Relaxed structures: P21/c LaTaO4(001) on Pnma NaMgF3(001)

1 cell of LaTaO4(001) on 1 of NaMgF3(001), with [010] along [100]; the film is strained by −0.9% and −2.1% in the plane and +2.0% along its normal. The learned potential PET-MAD placed the film on the substrate, for up to three pairs of terminations. DFT then relaxed up to 6 Å on each side of the interface, with the rest of the substrate held and the rest of the film rigid, and the same atoms of each slab alone.

The strained slab of P21/c LaTaO4(001) alone (10 La, 40 O and 10 Ta atoms), relaxed in r2SCAN+rVV10:
60
Lattice="5.4421 0 0 0 7.5526 0 0 0 32" pbc="T T F"
O 2.745 1.873 6.816
La 4.777 0.675 7.11
O 0.766 5.954 7.33
O 3.698 6.232 7.511
O 0.317 3.091 7.688
Ta 4.93 4.797 8.024
Ta 2.163 2.348 8.531
O 3.134 4.019 8.658
O 0.86 0.833 8.849
O 3.525 1.073 9.108
La 2.154 6.446 9.312
O 0.055 5.068 9.787
O 1.806 2.67 10.622
La 5.073 1.545 10.915
O 3.601 6.613 11.227
O 0.777 7.054 11.443
Ta 5.04 5.489 11.72
O 4.087 3.812 11.824
O 1.312 4.731 12.425
Ta 2.334 3.089 12.609
O 3.526 1.499 12.769
O 0.905 1.875 12.968
La 2.312 7.089 13.281
O 4.502 5.857 13.631
O 2.677 3.441 14.475
La 4.864 2.209 14.82
O 0.831 7.421 15.135
O 3.654 0.245 15.333
Ta 4.845 6.207 15.49
O 0.423 4.564 15.681
O 3.149 5.495 16.327
Ta 2.123 3.855 16.509
O 0.933 2.263 16.668
O 3.555 2.645 16.869
La 2.146 0.303 17.182
O 5.402 6.62 17.532
O 1.779 4.205 18.375
La 5.037 2.977 18.721
O 3.629 0.636 19.035
O 0.807 1.01 19.23
Ta 5.057 6.974 19.389
O 4.033 5.333 19.581
O 1.359 6.247 20.185
Ta 2.32 4.576 20.282
O 3.503 3.011 20.551
O 0.885 3.443 20.769
La 2.355 0.967 21.091
O 4.536 7.408 21.375
O 2.778 4.982 22.213
La 4.883 3.617 22.689
O 0.825 1.439 22.912
O 3.584 1.687 23.154
O 0.414 6.051 23.351
Ta 4.884 0.167 23.471
Ta 2.213 5.262 23.977
O 3.033 6.972 24.313
O 0.987 3.833 24.484
O 3.499 4.117 24.674
La 2.07 1.826 24.901
O 0.002 0.647 25.185
